Relaxed structures: Ru(0001) on ZnTiO3(0001) (ilmenite structure)

The metal film is strained to fit the substrate, and the learned potential PET-MAD placed it. DFT then relaxed the substrate's upper half and the film's two nearest planes, with the rest of the film rigid.

The substrate's slab alone (48 O, 16 Ti and 16 Zn atoms), relaxed in r2SCAN+rVV10:
80
Lattice="10.1192 0 0 -5.0596 8.7635 0 0 0 26.8973" pbc="T T F"
Zn 0.001 0.003 5.5
Zn 5.06 0.003 5.5
Zn -2.529 4.385 5.5
Zn 2.53 4.385 5.5
O 0.886 1.63 5.747
O 5.946 1.63 5.747
O -1.561 2.807 5.749
O 3.498 2.807 5.749
O 0.681 4.337 5.747
O 5.741 4.337 5.747
O -1.644 6.012 5.747
O 3.416 6.012 5.747
O -4.091 7.189 5.749
O 0.969 7.189 5.749
O -1.849 8.719 5.747
O 3.211 8.719 5.747
Ti 2.531 1.464 6.578
Ti 7.59 1.464 6.578
Ti 0.001 5.846 6.578
Ti 5.06 5.846 6.578
Ti 0 2.924 7.065
Ti 5.059 2.924 7.065
Ti -2.53 7.306 7.065
Ti 2.529 7.306 7.065
O 1.817 0.059 7.935
O 6.876 0.059 7.935
O 4.108 1.545 7.933
O 9.168 1.545 7.933
O 1.673 2.784 7.934
O 6.732 2.784 7.934
O -0.713 4.441 7.935
O 4.347 4.441 7.935
O 1.578 5.926 7.933
O 6.638 5.926 7.933
O -0.857 7.166 7.934
O 4.202 7.166 7.934
Zn 0 0 8.788
Zn 5.06 0 8.788
Zn -2.53 4.382 8.788
Zn 2.53 4.382 8.788
Zn 2.529 1.461 9.489
Zn 7.589 1.461 9.489
Zn -0.001 5.842 9.489
Zn 5.059 5.842 9.489
O 0.716 1.402 10.367
O 5.776 1.402 10.367
O -1.675 3.06 10.366
O 3.385 3.06 10.366
O 0.956 4.301 10.366
O 6.015 4.301 10.366
O -1.814 5.784 10.367
O 3.246 5.784 10.367
O -4.204 7.441 10.366
O 0.855 7.441 10.366
O -1.574 8.683 10.366
O 3.485 8.683 10.366
Ti -0.001 2.921 11.237
Ti 5.058 2.921 11.237
Ti -2.531 7.303 11.237
Ti 2.529 7.303 11.237
Ti 5.058 -0.001 11.718
Ti 10.118 -0.001 11.718
Ti 2.528 4.381 11.718
Ti 7.588 4.381 11.718
O -0.682 1.508 12.544
O 4.377 1.508 12.544
O 1.562 3.037 12.544
O 6.622 3.037 12.544
O -0.884 4.216 12.544
O 4.175 4.216 12.544
O -3.212 5.89 12.544
O 1.847 5.89 12.544
O -0.968 7.419 12.544
O 4.092 7.419 12.544
O -3.414 8.598 12.544
O 1.645 8.598 12.544
Zn 2.528 1.46 12.782
Zn 7.588 1.46 12.782
Zn -0.002 5.842 12.782
Zn 5.058 5.842 12.782

The strained film alone (52 Ru atoms), relaxed in r2SCAN+rVV10:
52
Lattice="10.1192 0 0 -5.0596 8.7635 0 0 0 26.8973" pbc="T T F"
Ru 6.684 0.473 15.242
Ru 9.409 1.147 15.242
Ru 2.014 1.821 15.242
Ru 4.738 2.495 15.242
Ru 7.463 3.169 15.242
Ru 0.068 3.844 15.242
Ru 2.792 4.518 15.242
Ru 5.517 5.192 15.242
Ru -1.878 5.866 15.242
Ru 0.846 6.54 15.242
Ru 3.571 7.214 15.242
Ru -3.824 7.888 15.242
Ru -1.1 8.562 15.242
Ru 2.403 0.248 17.232
Ru 5.128 0.922 17.232
Ru 7.852 1.597 17.232
Ru 0.457 2.271 17.232
Ru 3.182 2.945 17.232
Ru 5.906 3.619 17.232
Ru -1.489 4.293 17.232
Ru 1.236 4.967 17.232
Ru 3.96 5.641 17.232
Ru -3.435 6.316 17.232
Ru -0.71 6.99 17.232
Ru 2.014 7.664 17.232
Ru 4.738 8.338 17.232
Ru 6.685 0.473 19.301
Ru 9.41 1.147 19.301
Ru 2.015 1.822 19.301
Ru 4.739 2.496 19.301
Ru 7.464 3.17 19.301
Ru 0.069 3.844 19.301
Ru 2.793 4.518 19.301
Ru 5.518 5.192 19.301
Ru -1.877 5.866 19.301
Ru 0.847 6.54 19.301
Ru 3.572 7.215 19.301
Ru -3.823 7.889 19.301
Ru -1.099 8.563 19.301
Ru 2.404 0.249 21.429
Ru 5.128 0.923 21.429
Ru 7.853 1.597 21.429
Ru 0.458 2.271 21.429
Ru 3.182 2.945 21.429
Ru 5.907 3.619 21.429
Ru -1.488 4.293 21.429
Ru 1.236 4.968 21.429
Ru 3.961 5.642 21.429
Ru -3.434 6.316 21.429
Ru -0.71 6.99 21.429
Ru 2.015 7.664 21.429
Ru 4.739 8.338 21.429
